Relaxed structures from a DFT study of BN (F-43m); in shear on (111) along [-1-12]

They can include metastable forms, forms that only their symmetry keeps from distorting, and reference structures, such as a clean host or a free molecule. Many lattices were held, and may come from another functional.

The crystal (BN), relaxed in r2SCAN with its shear strain held at 1.4% and its other strains free:
{"group": "Cm", "cell": {"a": 4.426, "b": 2.55, "c": 2.537, "beta": 124.75}, "sites": [["B", "2a", 0.5, 0.5, 0], ["N", "2a", 0.25, 0, 0.75]]}

The crystal (BN), relaxed in r2SCAN with its shear strain held at 3.5% and its other strains free:
{"group": "Cm", "cell": {"a": 4.432, "b": 2.546, "c": 2.514, "beta": 123.96}, "sites": [["B", "2a", 0.5, 0.5, 0.0001], ["N", "2a", 0.25, 0, 0.7499]]}

The crystal (BN), relaxed in r2SCAN with its shear strain held at 7% and its other strains free:
{"group": "Cm", "cell": {"a": 4.438, "b": 2.54, "c": 2.478, "beta": 122.56}, "sites": [["B", "2a", 0.4999, 0.5, 0.0003], ["N", "2a", 0.2501, 0, 0.7497]]}

The crystal (BN), relaxed in r2SCAN with its shear strain held at 10.5% and its other strains free:
{"group": "Cm", "cell": {"a": 4.441, "b": 2.536, "c": 2.445, "beta": 121.06}, "sites": [["B", "2a", 0.4998, 0.5, 0.0006], ["N", "2a", 0.2502, 0, 0.7494]]}

The crystal (BN), relaxed in r2SCAN with its shear strain held at 14% and its other strains free:
{"group": "Cm", "cell": {"a": 4.438, "b": 2.532, "c": 2.416, "beta": 119.44}, "sites": [["B", "2a", 0.4995, 0.5, 0.0009], ["N", "2a", 0.2505, 0, 0.7491]]}

The crystal (BN), relaxed in r2SCAN with its shear strain held at 17.5% and its other strains free:
{"group": "Cm", "cell": {"a": 4.431, "b": 2.53, "c": 2.392, "beta": 117.71}, "sites": [["B", "2a", 0.4991, 0.5, 0.0011], ["N", "2a", 0.2509, 0, 0.7489]]}

The crystal (BN), relaxed in r2SCAN with its shear strain held at 21% and its other strains free:
{"group": "Cm", "cell": {"a": 4.418, "b": 2.528, "c": 2.374, "beta": 115.84}, "sites": [["B", "2a", 0.4979, 0.5, 0.0001], ["N", "2a", 0.2521, 0, 0.7499]]}

The crystal (BN), relaxed in r2SCAN with its shear strain held at 24.5% and its other strains free:
{"group": "Cm", "cell": {"a": 4.398, "b": 2.521, "c": 2.378, "beta": 113.69}, "sites": [["B", "2a", 0.4939, 0.5, 0.9929], ["N", "2a", 0.2561, 0, 0.7571]]}

The crystal (BN), relaxed in r2SCAN with its shear strain held at 24.94% and its other strains free:
{"group": "Cm", "cell": {"a": 4.391, "b": 2.517, "c": 2.392, "beta": 113.24}, "sites": [["B", "2a", 0.4915, 0.5, 0.9873], ["N", "2a", 0.2585, 0, 0.7627]]}

The crystal (BN), relaxed in r2SCAN with its shear strain held at 23.21% and its other strains free:
{"group": "Cm", "cell": {"a": 4.406, "b": 2.524, "c": 2.373, "beta": 114.53}, "sites": [["B", "2a", 0.4959, 0.5, 0.9968], ["N", "2a", 0.2541, 0, 0.7532]]}

The crystal (BN), relaxed in r2SCAN with its shear strain held at 23.99% and its other strains free:
{"group": "Cm", "cell": {"a": 4.401, "b": 2.522, "c": 2.375, "beta": 114.02}, "sites": [["B", "2a", 0.4947, 0.5, 0.9945], ["N", "2a", 0.2553, 0, 0.7555]]}

The crystal (BN), relaxed in PBEsol with its shear strain held at 1.4% and its other strains free:
{"group": "Cm", "cell": {"a": 4.422, "b": 2.547, "c": 2.535, "beta": 124.76}, "sites": [["B", "2a", 0.4999, 0.5, 0], ["N", "2a", 0.2501, 0, 0.75]]}

The crystal (BN), relaxed in PBEsol with its shear strain held at 3.5% and its other strains free:
{"group": "Cm", "cell": {"a": 4.429, "b": 2.543, "c": 2.512, "beta": 123.97}, "sites": [["B", "2a", 0.4998, 0.5, 0.0001], ["N", "2a", 0.2502, 0, 0.7499]]}

The crystal (BN), relaxed in PBEsol with its shear strain held at 7% and its other strains free:
{"group": "Cm", "cell": {"a": 4.437, "b": 2.536, "c": 2.476, "beta": 122.58}, "sites": [["B", "2a", 0.4997, 0.5, 0.0003], ["N", "2a", 0.2503, 0, 0.7497]]}

The crystal (BN), relaxed in PBEsol with its shear strain held at 10.5% and its other strains free:
{"group": "Cm", "cell": {"a": 4.44, "b": 2.531, "c": 2.442, "beta": 121.09}, "sites": [["B", "2a", 0.4994, 0.5, 0.0007], ["N", "2a", 0.2506, 0, 0.7493]]}

The crystal (BN), relaxed in PBEsol with its shear strain held at 14% and its other strains free:
{"group": "Cm", "cell": {"a": 4.438, "b": 2.526, "c": 2.413, "beta": 119.49}, "sites": [["B", "2a", 0.4991, 0.5, 0.0012], ["N", "2a", 0.2509, 0, 0.7488]]}

The crystal (BN), relaxed in PBEsol with its shear strain held at 17.5% and its other strains free:
{"group": "Cm", "cell": {"a": 4.431, "b": 2.523, "c": 2.387, "beta": 117.77}, "sites": [["B", "2a", 0.4986, 0.5, 0.0016], ["N", "2a", 0.2514, 0, 0.7484]]}

The crystal (BN), relaxed in PBEsol with its shear strain held at 21% and its other strains free:
{"group": "Cm", "cell": {"a": 4.419, "b": 2.521, "c": 2.368, "beta": 115.94}, "sites": [["B", "2a", 0.4977, 0.5, 0.0016], ["N", "2a", 0.2523, 0, 0.7484]]}

The crystal (BN), relaxed in PBEsol with its shear strain held at 24.5% and its other strains free:
{"group": "Cm", "cell": {"a": 4.401, "b": 2.518, "c": 2.359, "beta": 113.93}, "sites": [["B", "2a", 0.4953, 0.5, 0.9985], ["N", "2a", 0.2547, 0, 0.7515]]}

The crystal (BN), relaxed in PBEsol with its shear strain held at 27.12% and its other strains free:
{"group": "Cm", "cell": {"a": 4.384, "b": 2.513, "c": 2.377, "beta": 112.17}, "sites": [["B", "2a", 0.4905, 0.5, 0.9886], ["N", "2a", 0.2595, 0, 0.7614]]}

The crystal (BN), relaxed in PBEsol with its shear strain held at 25.78% and its other strains free:
{"group": "Cm", "cell": {"a": 4.394, "b": 2.516, "c": 2.361, "beta": 113.14}, "sites": [["B", "2a", 0.4938, 0.5, 0.996], ["N", "2a", 0.2562, 0, 0.754]]}

The crystal (BN), relaxed in PBEsol with its shear strain held at 26.25% and its other strains free:
{"group": "Cm", "cell": {"a": 4.391, "b": 2.515, "c": 2.364, "beta": 112.83}, "sites": [["B", "2a", 0.4931, 0.5, 0.9945], ["N", "2a", 0.2569, 0, 0.7555]]}

The crystal (BN), relaxed in RPBE with its shear strain held at 1.4% and its other strains free:
{"group": "Cm", "cell": {"a": 4.467, "b": 2.573, "c": 2.56, "beta": 124.75}, "sites": [["B", "2a", 0.5, 0.5, 0], ["N", "2a", 0.25, 0, 0.75]]}

The crystal (BN), relaxed in RPBE with its shear strain held at 3.5% and its other strains free:
{"group": "Cm", "cell": {"a": 4.472, "b": 2.569, "c": 2.537, "beta": 123.96}, "sites": [["B", "2a", 0.4999, 0.5, 0.0001], ["N", "2a", 0.2501, 0, 0.7499]]}

The crystal (BN), relaxed in RPBE with its shear strain held at 7% and its other strains free:
{"group": "Cm", "cell": {"a": 4.479, "b": 2.564, "c": 2.5, "beta": 122.56}, "sites": [["B", "2a", 0.4998, 0.5, 0.0003], ["N", "2a", 0.2502, 0, 0.7497]]}

The crystal (BN), relaxed in RPBE with its shear strain held at 10.5% and its other strains free:
{"group": "Cm", "cell": {"a": 4.481, "b": 2.559, "c": 2.467, "beta": 121.06}, "sites": [["B", "2a", 0.4997, 0.5, 0.0006], ["N", "2a", 0.2503, 0, 0.7494]]}

The crystal (BN), relaxed in RPBE with its shear strain held at 14% and its other strains free:
{"group": "Cm", "cell": {"a": 4.479, "b": 2.555, "c": 2.438, "beta": 119.45}, "sites": [["B", "2a", 0.4994, 0.5, 0.001], ["N", "2a", 0.2506, 0, 0.749]]}

The crystal (BN), relaxed in RPBE with its shear strain held at 17.5% and its other strains free:
{"group": "Cm", "cell": {"a": 4.471, "b": 2.553, "c": 2.413, "beta": 117.72}, "sites": [["B", "2a", 0.4989, 0.5, 0.0012], ["N", "2a", 0.2511, 0, 0.7488]]}

The crystal (BN), relaxed in RPBE with its shear strain held at 21% and its other strains free:
{"group": "Cm", "cell": {"a": 4.459, "b": 2.551, "c": 2.395, "beta": 115.86}, "sites": [["B", "2a", 0.4977, 0.5, 0.0004], ["N", "2a", 0.2523, 0, 0.7496]]}

The crystal (BN), relaxed in RPBE with its shear strain held at 24.5% and its other strains free:
{"group": "Cm", "cell": {"a": 4.438, "b": 2.545, "c": 2.394, "beta": 113.74}, "sites": [["B", "2a", 0.4943, 0.5, 0.9945], ["N", "2a", 0.2557, 0, 0.7555]]}

The crystal (BN), relaxed in RPBE with its shear strain held at 25.38% and its other strains free:
{"group": "Cm", "cell": {"a": 4.43, "b": 2.541, "c": 2.409, "beta": 113.03}, "sites": [["B", "2a", 0.4914, 0.5, 0.9881], ["N", "2a", 0.2586, 0, 0.7619]]}

The crystal (BN), relaxed in RPBE with its shear strain held at 23.76% and its other strains free:
{"group": "Cm", "cell": {"a": 4.446, "b": 2.545, "c": 2.39, "beta": 114.27}, "sites": [["B", "2a", 0.4955, 0.5, 0.9966], ["N", "2a", 0.2545, 0, 0.7534]]}
